Relaxed structures: P-3m1 SrMg2Sb2(0001) on R-3m CuAlO2(01-12)

5 cells of SrMg2Sb2(0001) on 6 of CuAlO2(01-12), with [1-100] along [4-1-3-1]; the film is strained by +4.7% and −0.7% in the plane and −1.1% along its normal. The learned potential PET-MAD placed the film on the substrate, for up to three pairs of terminations. DFT then relaxed up to 6 Å on each side of the interface, with the rest of the substrate held and the rest of the film rigid, and the same atoms of each slab alone.

The interface (48 Al, 48 Cu, 30 Mg, 96 O, 30 Sb and 15 Sr atoms), relaxed in r2SCAN+rVV10:
267
Lattice="5.6686 5.8806 0 -11.3372 5.8806 0 0 0 53.76" pbc="T T F"
O -4.253 2.818 6.673
O -1.418 2.818 6.673
O 1.416 2.818 6.673
O -7.087 8.699 6.673
O -4.253 8.699 6.673
O -1.418 8.699 6.673
Cu -1.417 1.032 7.161
Al -5.669 3.791 7.237
Al -2.835 3.791 7.237
Al -0.001 3.791 7.237
Al 2.834 3.791 7.237
Cu -9.92 6.912 7.161
Cu -7.086 6.912 7.161
Cu -4.251 6.912 7.161
Cu -1.417 6.912 7.161
Cu 1.417 6.912 7.161
Al -5.669 9.671 7.237
Al -2.835 9.671 7.237
O -7.087 5.087 7.582
O -4.252 5.087 7.582
O -1.418 5.087 7.582
O 1.416 5.087 7.582
O 4.251 5.087 7.582
O -4.252 10.967 7.582
O -5.67 3.541 9.07
O -2.835 3.541 9.07
O -0.001 3.541 9.07
O 2.833 3.541 9.07
O -5.67 9.421 9.07
O -2.835 9.421 9.07
Cu -2.833 1.752 9.542
Cu 0.001 1.752 9.542
Al -7.087 4.711 9.512
Al -4.253 4.711 9.512
Al -1.418 4.711 9.512
Al 1.416 4.711 9.512
Al 4.25 4.711 9.512
Cu -8.502 7.633 9.542
Cu -5.668 7.633 9.542
Cu -2.833 7.633 9.542
Cu 0.001 7.633 9.542
Al -4.253 10.591 9.512
O -8.503 5.853 10.02
O -5.669 5.853 10.02
O -2.835 5.853 10.02
O 0 5.853 10.02
O 2.834 5.853 10.02
O -5.669 11.734 10.02
O -7.086 4.255 11.368
O -4.252 4.255 11.368
O -1.417 4.255 11.368
O 1.417 4.255 11.368
O -7.086 10.135 11.368
O -4.252 10.135 11.368
Cu -4.252 2.466 11.878
Cu -1.417 2.466 11.878
Cu 1.417 2.466 11.878
Al -8.503 5.406 11.878
Al -5.669 5.406 11.878
Al -2.834 5.406 11.878
Al 0 5.406 11.878
Al 2.834 5.406 11.878
Cu -7.086 8.346 11.878
Cu -4.251 8.346 11.878
Cu -1.417 8.346 11.878
Al -5.669 11.286 11.878
O -9.92 6.557 12.396
O -7.086 6.557 12.396
O -4.252 6.558 12.396
O -1.417 6.558 12.396
O 1.417 6.558 12.396
O 4.252 6.558 12.396
O -8.503 4.937 13.717
O -5.669 4.937 13.717
O -2.834 4.937 13.717
O 0 4.937 13.717
O 2.834 4.937 13.717
O -5.669 10.818 13.717
Cu -5.669 3.148 14.235
Cu -2.834 3.148 14.235
Cu 0 3.149 14.235
Cu 2.834 3.148 14.235
Al -9.92 6.089 14.235
Al -7.086 6.089 14.235
Al -4.252 6.089 14.235
Al -1.417 6.089 14.235
Al 1.417 6.089 14.235
Al 4.252 6.089 14.235
Cu -5.669 9.029 14.235
Cu -2.834 9.029 14.235
O 0 1.36 14.753
O -8.503 7.241 14.753
O -5.669 7.241 14.753
O -2.834 7.241 14.753
O 0 7.241 14.753
O 2.834 7.241 14.753
O -9.92 5.62 16.075
O -7.086 5.62 16.075
O -4.252 5.62 16.075
O -1.417 5.62 16.075
O 1.417 5.62 16.075
O 4.251 5.62 16.075
Al 0 0.891 16.593
Cu -7.086 3.831 16.593
Cu -4.252 3.832 16.593
Cu -1.417 3.832 16.593
Cu 1.417 3.832 16.593
Al -8.503 6.772 16.593
Al -5.669 6.772 16.593
Al -2.834 6.772 16.593
Al 0 6.772 16.593
Al 2.834 6.772 16.593
Cu -7.086 9.712 16.593
Cu -4.252 9.712 16.593
O -1.417 2.043 17.111
O 1.417 2.043 17.111
O -7.086 7.924 17.111
O -4.252 7.924 17.111
O -1.417 7.924 17.111
O 1.417 7.924 17.111
O 0 0.423 18.433
O -8.503 6.303 18.433
O -5.669 6.303 18.433
O -2.834 6.303 18.433
O 0 6.303 18.433
O 2.834 6.303 18.433
Al -1.417 1.574 18.951
Al 1.417 1.574 18.951
Cu -8.503 4.515 18.951
Cu -5.669 4.515 18.951
Cu -2.834 4.515 18.951
Cu 0 4.515 18.951
Cu 2.834 4.515 18.951
Al -7.086 7.455 18.951
Al -4.252 7.455 18.951
Al -1.417 7.455 18.951
Al 1.417 7.455 18.951
Cu -5.669 10.395 18.951
O -2.831 2.725 19.457
O 0.003 2.733 19.475
O -8.508 8.605 19.474
O -5.669 8.605 19.466
O -2.833 8.605 19.468
O -0.001 8.608 19.454
O -1.399 1.125 20.798
O -9.928 6.999 20.82
O -7.089 6.992 20.809
O -4.259 6.988 20.805
O -1.414 6.999 20.795
O 1.416 6.982 20.786
Cu -4.275 5.2 21.246
Al -2.821 2.245 21.292
Al 0.003 2.296 21.339
Cu -9.922 5.211 21.276
Cu -7.085 5.22 21.298
Cu -1.392 5.215 21.255
Cu 1.435 5.202 21.337
Cu 4.236 5.215 21.284
Al -8.515 8.131 21.345
Al -5.675 8.136 21.315
Al -2.833 8.119 21.32
Al 0.004 8.143 21.281
O -4.245 3.425 21.745
O -1.43 3.459 21.806
O -7.097 9.295 21.765
O -4.237 9.303 21.766
O -1.414 9.322 21.786
O 1.422 3.413 21.859
O -2.823 1.818 23.116
O -0.04 1.899 23.245
O -5.669 7.734 23.246
O -2.832 7.743 23.179
O -0.001 7.719 23.151
O -8.478 7.679 23.254
Al -4.221 3.001 23.535
Cu -0.018 0.081 23.566
Al -1.473 3.131 23.643
Cu -0.031 5.912 23.571
Al -7.086 9.041 23.593
Al -4.265 8.988 23.582
Al -1.384 8.979 23.594
Cu -5.689 5.898 23.713
Al 1.43 3.035 23.756
Cu -8.463 5.869 23.826
Cu 2.825 5.939 23.84
O -5.652 10.084 23.997
O -5.585 4.062 24.188
O 2.841 4.098 24.183
O -0.03 4.166 24.238
O -2.92 3.961 24.335
O -2.824 9.889 24.351
Cu -2.523 6.536 24.655
Mg -4.108 4.286 25.965
Mg 0.414 4.91 26.111
Mg 4.941 6.005 26.283
Mg -2.883 9.063 26.339
Mg -7.432 7.308 26.642
Sb 2.3 7.038 26.689
Sb 1.204 2.183 26.814
Sb -2.121 6.089 27.034
Sb -5.575 9.309 27.158
Sb -6.598 4.799 27.381
Sr -1.451 3.09 28.936
Sr 3.06 4.333 29.01
Sr -0.17 7.899 29.011
Sr -9.373 5.498 29.137
Sr -4.733 6.726 29.156
Sb -0.642 0.436 31.032
Sb -4.043 3.965 31.032
Sb 0.492 5.141 31.032
Sb -7.444 7.493 31.032
Sb -2.909 8.669 31.032
Mg 1.248 2.427 31.905
Mg -6.688 4.779 31.905
Mg -2.153 5.955 31.905
Mg 2.382 7.131 31.905
Mg -5.554 9.483 31.905
Mg -0.643 0.415 33.922
Mg -4.044 3.944 33.922
Mg 0.491 5.12 33.922
Mg -7.445 7.472 33.922
Mg -2.91 8.648 33.922
Sb 1.246 2.408 34.795
Sb -6.69 4.761 34.795
Sb -2.156 5.937 34.795
Sb 2.379 7.113 34.795
Sb -5.557 9.465 34.795
Sr -1.399 3.184 36.786
Sr 3.136 4.36 36.786
Sr -9.335 5.536 36.786
Sr -4.8 6.712 36.786
Sr -0.265 7.888 36.786
Sb -0.642 0.436 38.774
Sb -4.043 3.965 38.774
Sb 0.492 5.141 38.774
Sb -7.444 7.493 38.774
Sb -2.909 8.669 38.774
Mg 1.248 2.427 39.647
Mg -6.688 4.779 39.647
Mg -2.153 5.955 39.647
Mg 2.382 7.131 39.647
Mg -5.554 9.483 39.647
Mg -0.643 0.415 41.664
Mg -4.044 3.944 41.664
Mg 0.491 5.12 41.664
Mg -7.445 7.472 41.664
Mg -2.91 8.648 41.664
Sb 1.246 2.408 42.537
Sb -6.69 4.761 42.537
Sb -2.156 5.937 42.537
Sb 2.379 7.113 42.537
Sb -5.557 9.465 42.537
Sr -1.395 3.199 44.5
Sr 3.14 4.375 44.5
Sr -9.331 5.551 44.5
Sr -4.796 6.727 44.5
Sr -0.262 7.903 44.5
Sb -0.64 0.433 46.59
Sb -4.041 3.962 46.59
Sb 0.494 5.138 46.59
Sb -7.442 7.49 46.59
Sb -2.907 8.666 46.59
Mg 1.25 2.428 47.092
Mg -6.686 4.78 47.092
Mg -2.151 5.957 47.092
Mg 2.384 7.133 47.092
Mg -5.552 9.485 47.092

The strained slab of P-3m1 SrMg2Sb2(0001) alone (30 Mg, 30 Sb and 15 Sr atoms), relaxed in r2SCAN+rVV10:
75
Lattice="5.6686 5.8806 0 -11.3372 5.8806 0 0 0 34.56" pbc="T T F"
Mg -0.646 0.415 6.972
Mg -4.048 3.944 6.973
Mg 0.486 5.121 6.972
Mg -7.449 7.471 6.971
Mg -2.912 8.649 6.973
Sb 1.246 2.41 7.477
Sb -6.689 4.763 7.478
Sb -2.154 5.937 7.479
Sb 2.381 7.114 7.478
Sb -5.555 9.466 7.477
Sr -1.393 3.157 9.567
Sr 3.142 4.333 9.566
Sr -9.329 5.511 9.566
Sr -4.794 6.687 9.565
Sr -0.259 7.862 9.568
Sb -0.636 0.427 11.53
Sb -4.037 3.955 11.53
Sb 0.498 5.132 11.53
Sb -7.439 7.484 11.53
Sb -2.904 8.66 11.53
Mg 1.254 2.417 12.403
Mg -6.682 4.77 12.403
Mg -2.147 5.946 12.403
Mg 2.388 7.122 12.403
Mg -5.548 9.474 12.403
Mg -0.637 0.406 14.419
Mg -4.038 3.934 14.419
Mg 0.497 5.11 14.419
Mg -7.439 7.463 14.419
Mg -2.905 8.639 14.419
Sb 1.251 2.399 15.292
Sb -6.685 4.751 15.292
Sb -2.15 5.927 15.292
Sb 2.385 7.103 15.292
Sb -5.551 9.456 15.292
Sr -1.393 3.174 17.283
Sr 3.142 4.351 17.283
Sr -9.329 5.527 17.283
Sr -4.794 6.703 17.283
Sr -0.259 7.879 17.283
Sb -0.636 0.427 19.272
Sb -4.037 3.955 19.272
Sb 0.498 5.132 19.272
Sb -7.439 7.484 19.272
Sb -2.904 8.66 19.272
Mg 1.254 2.417 20.145
Mg -6.682 4.77 20.145
Mg -2.147 5.946 20.145
Mg 2.388 7.122 20.145
Mg -5.548 9.474 20.145
Mg -0.637 0.406 22.161
Mg -4.038 3.934 22.161
Mg 0.497 5.11 22.161
Mg -7.439 7.463 22.161
Mg -2.905 8.639 22.161
Sb 1.251 2.399 23.034
Sb -6.685 4.751 23.034
Sb -2.15 5.927 23.034
Sb 2.385 7.103 23.034
Sb -5.551 9.456 23.034
Sr -1.389 3.189 24.998
Sr 3.146 4.366 24.998
Sr -9.325 5.542 24.998
Sr -4.791 6.718 24.998
Sr -0.256 7.894 24.998
Sb -0.634 0.424 27.087
Sb -4.035 3.952 27.087
Sb 0.5 5.128 27.087
Sb -7.436 7.481 27.087
Sb -2.901 8.657 27.087
Mg 1.256 2.419 27.589
Mg -6.68 4.771 27.589
Mg -2.145 5.947 27.589
Mg 2.39 7.123 27.589
Mg -5.546 9.476 27.589
